Relaxed structures: Fm-3m Cs2PbCl6(100) on Ia-3 In2O3(100)

2 cells of Cs2PbCl6(100) on 1 of In2O3(100), with [010] along [001]; the film is strained by −2.2% and −2.2% in the plane and +2.3% along its normal. The learned potential PET-MAD placed the film on the substrate, for up to three pairs of terminations. DFT then relaxed up to 6 Å on each side of the interface, with the rest of the substrate held and the rest of the film rigid, and the same atoms of each slab alone.

The interface (48 Cl, 16 Cs, 64 In, 96 O and 8 Pb atoms), relaxed in r2SCAN+rVV10:
232
Lattice="10.1503 0 0 0 10.1503 0 0 0 57.6" pbc="T T F"
O 9.063 6.175 6.902
In 9.81 7.582 8.11
In 8.007 5.124 8.319
In 4.911 7.549 8.428
In 2.464 0.05 8.643
O 1.586 8.314 8.554
O 6.762 7.004 8.662
O 3.758 1.6 9.007
O 9.254 3.575 9.117
O 6.848 0.972 9.201
O 3.711 6.112 9.208
O 8.887 9.05 9.198
O 6.502 4.15 9.391
O 4.015 9.008 9.509
O 1.096 1.173 9.652
O 9.12 6.37 9.781
In 7.719 2.528 10.228
In 5.231 0.528 10.343
In 5.186 5.231 10.541
In 2.558 7.486 10.456
In 7.685 7.775 10.505
In 2.567 2.405 10.573
In 10.078 9.917 10.627
In 10.044 4.728 10.653
O 3.969 3.799 11.444
O 6.163 8.992 11.423
O 9.011 1.278 11.516
O 1.167 6.225 11.464
O 1.588 8.976 11.708
O 3.58 1.018 11.823
O 1.238 3.496 11.816
O 6.661 6.248 11.761
O 6.303 1.668 11.884
O 8.538 3.937 11.887
O 3.912 6.586 11.909
O 8.939 8.676 12.041
In 7.537 0.091 12.686
In 2.576 5.068 12.695
In 4.767 2.494 13.043
In 9.784 2.545 13.042
In 0.34 7.61 13.024
In 5.429 7.638 12.992
In 2.547 10.12 13.349
In 7.593 5.089 13.359
O 1.201 1.568 14.122
O 6.276 3.507 14.122
O 8.949 6.643 14.122
O 3.874 8.582 14.122
O 8.582 1.111 14.212
O 3.507 3.964 14.212
O 1.568 6.186 14.212
O 6.643 9.04 14.212
O 3.964 1.201 14.579
O 9.04 3.874 14.579
O 6.186 6.276 14.579
O 1.111 8.949 14.579
In 0 0.34 15.549
In 2.538 2.538 15.549
In 7.613 2.538 15.549
In 5.075 4.735 15.549
In 0 5.415 15.549
In 2.538 7.613 15.549
In 7.613 7.613 15.549
In 5.075 9.81 15.549
O 6.186 1.201 16.519
O 1.111 3.874 16.519
O 3.964 6.276 16.519
O 9.04 8.949 16.519
O 1.568 1.111 16.886
O 6.643 3.964 16.886
O 8.582 6.186 16.886
O 3.507 9.04 16.886
O 8.949 1.568 16.976
O 3.874 3.507 16.976
O 1.201 6.643 16.976
O 6.276 8.582 16.976
In 7.613 0 17.746
In 2.538 5.075 17.746
In 0.34 2.538 18.087
In 5.415 2.538 18.087
In 4.735 7.613 18.087
In 9.81 7.613 18.087
In 2.538 0 18.427
In 7.613 5.075 18.427
O 3.874 1.568 19.197
O 8.949 3.507 19.197
O 6.276 6.643 19.197
O 1.201 8.582 19.197
O 6.643 1.111 19.288
O 1.568 3.964 19.288
O 3.507 6.186 19.288
O 8.582 9.04 19.288
O 1.111 1.201 19.654
O 6.186 3.874 19.654
O 9.04 6.276 19.654
O 3.964 8.949 19.654
In 5.075 0.34 20.624
In 2.538 2.538 20.624
In 7.613 2.538 20.624
In 0 4.735 20.624
In 5.075 5.415 20.624
In 2.538 7.613 20.624
In 7.613 7.613 20.624
In 0 9.81 20.624
O 9.04 1.201 21.594
O 3.964 3.874 21.594
O 1.111 6.276 21.594
O 6.186 8.949 21.594
O 3.507 1.111 21.961
O 8.582 3.964 21.961
O 6.643 6.186 21.961
O 1.568 9.04 21.961
O 6.276 1.568 22.051
O 1.201 3.507 22.051
O 3.874 6.643 22.051
O 8.949 8.582 22.051
In 7.606 0.04 22.825
In 2.564 5.06 22.819
In 0.362 7.612 23.148
In 4.724 2.514 23.184
In 9.807 2.555 23.172
In 5.399 7.631 23.152
In 7.58 5.088 23.515
In 2.587 10.08 23.497
O 1.204 1.511 24.189
O 6.251 3.544 24.26
O 1.609 6.2 24.307
O 3.85 8.5 24.255
O 6.574 9.122 24.295
O 8.572 1.201 24.42
O 3.479 3.91 24.383
O 8.945 6.673 24.397
O 3.97 1.145 24.708
O 6.199 6.309 24.743
O 1.12 8.885 24.679
O 9.012 3.94 24.758
In 0.026 0.25 25.575
In 0.117 5.443 25.592
In 7.588 7.801 25.582
In 2.524 2.386 25.688
In 7.559 2.629 25.744
In 5.014 4.773 25.707
In 2.54 7.597 25.837
In 4.951 9.701 25.812
O 1.055 3.815 26.542
O 6.159 1.204 26.59
O 8.943 9.101 26.573
O 3.823 6.102 26.775
O 1.329 1.086 26.994
O 3.35 9.123 26.956
O 6.519 4.027 27.063
O 1.053 6.547 27.105
O 6.311 8.52 27.052
O 3.72 3.328 27.183
O 8.586 1.842 27.57
In 7.517 10.109 27.748
In 2.381 5.009 27.813
In 0.28 2.518 28.011
In 5.402 2.586 28.075
O 1.537 3.581 29.243
Cs 5.692 6.813 29.185
Cs 1.714 9.185 29.154
Cl 5.699 0.639 29.542
Cl 8.503 8.759 29.704
Cl 4.848 3.736 30.382
Cl 2.505 6.182 30.356
Pb 2.261 3.711 31.22
Cl 2.545 1.287 31.731
Cl 7.997 1.255 32.187
Cl 10.128 3.945 32.151
Cl 7.833 6.397 32.244
Cl 5.402 8.851 32.226
Pb 7.955 8.912 32.322
Cl 0.34 8.81 32.472
Cl 3.187 4.281 33.544
Cs 5.314 1.382 34.646
Cs 0.335 1.377 34.752
Cl 7.878 3.865 34.849
Cs 0.315 6.339 34.829
Cl 2.855 8.946 34.848
Cs 5.443 6.485 34.886
Cl 7.885 8.986 34.865
Cl 2.86 1.322 37.419
Cl 7.883 1.351 37.416
Cl 0.281 3.85 37.414
Cl 5.385 3.901 37.419
Pb 7.909 3.874 37.416
Cl 2.807 6.426 37.416
Cl 7.935 6.397 37.419
Pb 2.833 8.949 37.416
Cl 5.356 8.925 37.414
Cl 0.31 8.976 37.419
Cl 7.91 3.873 39.979
Cl 2.835 8.948 39.979
Cs 0.294 1.335 40.068
Cs 5.369 1.336 40.07
Cs 0.294 6.412 40.07
Cs 5.369 6.41 40.068
Cl 2.832 3.874 40.16
Cl 7.907 8.949 40.16
Cl 7.935 1.322 42.725
Cl 2.807 1.351 42.723
Cl 5.356 3.85 42.72
Cl 0.31 3.901 42.725
Pb 2.833 3.874 42.722
Cl 2.86 6.397 42.725
Cl 7.883 6.426 42.723
Cl 0.281 8.925 42.72
Pb 7.909 8.949 42.722
Cl 5.385 8.976 42.725
Cl 2.833 3.875 45.28
Cl 7.908 8.95 45.28
Cs 0.295 1.338 45.416
Cs 5.37 1.337 45.37
Cs 0.295 6.412 45.37
Cs 5.37 6.413 45.416
Cl 7.909 3.873 45.53
Cl 2.834 8.948 45.53
Cl 2.848 1.332 48.062
Cl 7.893 1.353 48.071
Cl 0.285 3.874 48.073
Cl 5.383 3.886 48.072
Pb 7.909 3.879 48.086
Cl 2.818 6.428 48.071
Cl 7.923 6.407 48.062
Cl 5.36 8.949 48.073
Cl 0.307 8.961 48.072
Pb 2.834 8.954 48.086
Cs 5.366 1.345 50.395
Cs 0.291 6.42 50.395
Cl 7.904 3.886 50.662
Cl 2.829 8.961 50.662

The strained slab of Fm-3m Cs2PbCl6(100) alone (48 Cl, 16 Cs and 8 Pb atoms), relaxed in r2SCAN+rVV10:
72
Lattice="10.1503 0 0 0 10.1503 0 0 0 34.56" pbc="T T F"
Cl 2.885 3.822 6.694
Cl 7.96 8.895 6.685
Cs 0.374 1.267 6.984
Cs 5.459 6.315 6.988
Cl 5.375 8.944 9.244
Cl 2.831 1.328 9.346
Cl 7.925 1.325 9.259
Cl 5.371 3.85 9.346
Cl 0.306 3.868 9.26
Pb 2.837 3.86 9.27
Cl 2.869 6.386 9.282
Cl 7.909 6.411 9.346
Cl 0.291 8.936 9.337
Pb 7.907 8.945 9.259
Cl 2.809 3.885 11.835
Cl 7.882 8.969 11.825
Cs 5.364 1.338 11.944
Cs 0.291 6.415 11.945
Cs 0.284 1.339 11.986
Cs 5.364 6.415 11.985
Cl 7.905 3.874 12.069
Cl 2.83 8.949 12.069
Cl 2.857 1.324 14.631
Cl 7.879 1.353 14.628
Cl 0.278 3.852 14.626
Cl 5.382 3.903 14.631
Pb 7.905 3.876 14.628
Cl 2.804 6.428 14.628
Cl 7.932 6.399 14.631
Cl 5.353 8.927 14.626
Cl 0.307 8.978 14.631
Pb 2.83 8.951 14.628
Cl 7.907 3.876 17.191
Cl 2.832 8.951 17.191
Cs 0.291 1.338 17.28
Cs 5.366 1.339 17.282
Cs 0.291 6.414 17.282
Cs 5.366 6.413 17.28
Cl 2.829 3.876 17.372
Cl 7.904 8.951 17.372
Cl 7.932 1.324 19.937
Cl 2.804 1.353 19.934
Cl 0.307 3.903 19.937
Pb 2.83 3.876 19.934
Cl 5.353 3.852 19.932
Cl 2.857 6.399 19.937
Cl 7.879 6.428 19.934
Cl 0.278 8.927 19.932
Cl 5.382 8.978 19.937
Pb 7.905 8.951 19.934
Cl 2.83 3.878 22.491
Cl 7.905 8.953 22.491
Cs 0.292 1.34 22.628
Cs 5.367 1.34 22.581
Cs 0.291 6.415 22.581
Cs 5.367 6.416 22.628
Cl 7.906 3.875 22.741
Cl 2.831 8.95 22.741
Cl 2.845 1.335 25.274
Cl 7.89 1.355 25.282
Cl 0.282 3.876 25.284
Cl 5.379 3.888 25.284
Pb 7.906 3.881 25.297
Cl 2.815 6.43 25.282
Cl 7.92 6.41 25.274
Cl 0.304 8.963 25.284
Pb 2.831 8.956 25.297
Cl 5.357 8.951 25.284
Cs 5.363 1.347 27.606
Cs 0.288 6.422 27.606
Cl 7.901 3.888 27.873
Cl 2.825 8.963 27.873

The interface (48 Cl, 16 Cs, 64 In, 96 O and 8 Pb atoms), relaxed in r2SCAN+rVV10:
232
Lattice="10.1503 0 0 0 10.1503 0 0 0 57.6" pbc="T T F"
O 6.409 3.886 6.922
O 8.836 6.259 6.921
In 5.575 2.577 8.13
In 9.663 7.572 8.13
In 7.619 5.078 8.153
In 2.544 0 8.682
O 3.721 1.761 8.824
O 1.368 8.387 8.821
O 6.556 1.081 9.188
O 8.963 3.626 9.164
O 6.267 6.527 9.161
O 8.681 9.07 9.184
O 1.162 1.143 9.668
O 3.92 9.009 9.674
O 6.185 3.774 9.772
O 9.039 6.376 9.768
In 7.704 2.471 10.433
In 7.526 7.684 10.431
In 5.189 0.315 10.535
In 10.041 9.839 10.535
In 2.545 2.448 10.585
In 9.93 4.764 10.617
In 5.3 5.39 10.613
In 2.536 7.704 10.586
O 3.901 3.886 11.449
O 9.044 1.218 11.535
O 1.177 6.267 11.451
O 6.186 8.935 11.535
O 3.561 1.08 11.841
O 1.169 3.529 11.788
O 3.909 6.622 11.789
O 1.516 9.072 11.84
O 6.309 1.545 11.992
O 8.54 3.906 11.968
O 6.691 6.246 11.966
O 8.921 8.608 11.992
In 2.538 5.075 12.697
In 7.613 0.001 12.751
In 4.769 2.532 13.054
In 9.796 2.534 13.071
In 0.306 7.62 13.055
In 5.43 7.617 13.071
In 2.538 0 13.415
In 7.613 5.076 13.444
O 1.201 1.568 14.173
O 6.276 3.507 14.173
O 8.949 6.643 14.173
O 3.874 8.582 14.173
O 8.582 1.111 14.263
O 3.507 3.964 14.263
O 1.568 6.186 14.263
O 6.643 9.04 14.263
O 3.964 1.201 14.63
O 9.04 3.874 14.63
O 6.186 6.276 14.63
O 1.111 8.949 14.63
In 0 0.34 15.6
In 2.538 2.538 15.6
In 7.613 2.538 15.6
In 5.075 4.735 15.6
In 0 5.415 15.6
In 2.538 7.613 15.6
In 7.613 7.613 15.6
In 5.075 9.81 15.6
O 6.186 1.201 16.569
O 1.111 3.874 16.569
O 3.964 6.276 16.569
O 9.04 8.949 16.569
O 1.568 1.111 16.936
O 6.643 3.964 16.936
O 8.582 6.186 16.936
O 3.507 9.04 16.936
O 8.949 1.568 17.026
O 3.874 3.507 17.026
O 1.201 6.643 17.026
O 6.276 8.582 17.026
In 7.613 0 17.797
In 2.538 5.075 17.797
In 0.34 2.538 18.137
In 5.415 2.538 18.137
In 4.735 7.613 18.137
In 9.81 7.613 18.137
In 2.538 0 18.477
In 7.613 5.075 18.477
O 3.874 1.568 19.248
O 8.949 3.507 19.248
O 6.276 6.643 19.248
O 1.201 8.582 19.248
O 6.643 1.111 19.338
O 1.568 3.964 19.338
O 3.507 6.186 19.338
O 8.582 9.04 19.338
O 1.111 1.201 19.705
O 6.186 3.874 19.705
O 9.04 6.276 19.705
O 3.964 8.949 19.705
In 5.075 0.34 20.675
In 2.538 2.538 20.675
In 7.613 2.538 20.675
In 0 4.735 20.675
In 5.075 5.415 20.675
In 2.538 7.613 20.675
In 7.613 7.613 20.675
In 0 9.81 20.675
O 9.04 1.201 21.644
O 3.964 3.874 21.644
O 1.111 6.276 21.644
O 6.186 8.949 21.644
O 3.507 1.111 22.011
O 8.582 3.964 22.011
O 6.643 6.186 22.011
O 1.568 9.04 22.011
O 6.276 1.568 22.102
O 1.201 3.507 22.102
O 3.874 6.643 22.102
O 8.949 8.582 22.102
In 7.613 0 22.83
In 2.537 5.076 22.835
In 4.706 2.507 23.217
In 9.844 2.529 23.223
In 0.361 7.634 23.215
In 5.382 7.623 23.228
In 2.539 0.008 23.566
In 7.626 5.083 23.576
O 8.632 1.074 24.349
O 3.437 3.89 24.335
O 1.606 6.23 24.334
O 3.84 8.594 24.319
O 1.239 1.59 24.358
O 6.595 9.086 24.355
O 6.237 3.505 24.463
O 8.997 6.64 24.47
O 3.994 1.19 24.796
O 9.006 3.905 24.804
O 6.251 6.245 24.795
O 1.078 8.984 24.765
In 7.564 2.366 25.62
In 4.874 4.767 25.627
In 7.668 7.787 25.62
In 0.206 5.358 25.673
In 0.071 0.386 25.814
In 2.441 7.704 25.836
In 5.022 9.778 25.814
In 2.611 2.468 25.882
O 3.896 6.316 26.51
O 6.281 1.093 26.745
O 1.155 3.841 26.739
O 8.972 9.06 26.696
O 8.949 1.809 27.047
O 3.948 3.597 27.133
O 1.108 6.584 27.116
O 6.301 8.364 27.067
O 1.547 1.108 27.209
O 3.542 9.043 27.158
In 7.671 0.019 27.866
In 2.545 5.109 28.009
In 4.677 7.54 28.124
In 0.373 2.486 28.265
O 3.531 6.395 29.294
Cs 4.201 1.645 29.388
O 1.474 3.777 29.462
Cs 1.239 8.556 29.489
Cl 8.999 0.921 29.782
Cl 6.258 9.026 29.767
Cl 9.007 3.801 31.617
Pb 1.364 3.866 31.637
Cl 1.55 1.293 31.686
Cl 3.877 3.939 31.878
Cl 1.255 6.361 31.995
Cl 6.354 6.408 32.186
Cl 3.855 8.917 32.222
Cl 6.356 1.232 32.323
Cl 8.871 8.84 32.349
Pb 6.364 8.869 32.491
Cl 1.268 3.72 34.274
Cs 3.749 1.331 34.73
Cs 8.968 1.323 34.709
Cs 8.964 6.218 34.695
Cs 3.735 6.256 34.681
Cl 6.356 3.796 34.822
Cl 1.285 8.872 34.824
Cl 6.322 8.85 34.973
Cl 1.304 1.241 37.38
Cl 6.328 1.27 37.385
Cl 3.832 3.82 37.385
Pb 6.355 3.794 37.382
Cl 8.878 3.768 37.382
Cl 1.252 6.346 37.385
Cl 6.379 6.316 37.38
Cl 3.803 8.843 37.382
Pb 1.28 8.869 37.382
Cl 8.907 8.895 37.385
Cl 6.355 3.795 39.944
Cl 1.28 8.87 39.944
Cs 3.818 1.254 40.034
Cs 8.892 1.254 40.036
Cs 3.817 6.33 40.036
Cs 8.893 6.329 40.034
Cl 1.28 3.792 40.126
Cl 6.355 8.867 40.126
Cl 6.379 1.241 42.686
Cl 1.252 1.27 42.691
Pb 1.28 3.794 42.688
Cl 3.803 3.768 42.688
Cl 8.907 3.82 42.691
Cl 1.304 6.316 42.686
Cl 6.328 6.346 42.691
Cl 8.878 8.843 42.688
Cl 3.832 8.895 42.691
Pb 6.355 8.869 42.688
Cl 1.278 3.793 45.245
Cl 6.353 8.869 45.245
Cs 8.891 1.255 45.335
Cs 3.816 6.33 45.335
Cs 3.815 1.255 45.382
Cs 8.891 6.331 45.382
Cl 6.356 3.794 45.495
Cl 1.281 8.869 45.495
Cl 1.28 1.245 48.038
Cl 6.343 1.268 48.038
Cl 3.821 3.808 48.028
Cl 8.876 3.778 48.036
Cl 1.268 6.343 48.038
Cl 6.355 6.32 48.038
Cl 3.801 8.853 48.036
Cl 8.896 8.883 48.028
Pb 6.35 3.794 48.052
Pb 1.275 8.869 48.052
Cs 8.884 1.251 50.36
Cs 3.809 6.326 50.36
Cl 6.343 3.789 50.628
Cl 1.268 8.864 50.628
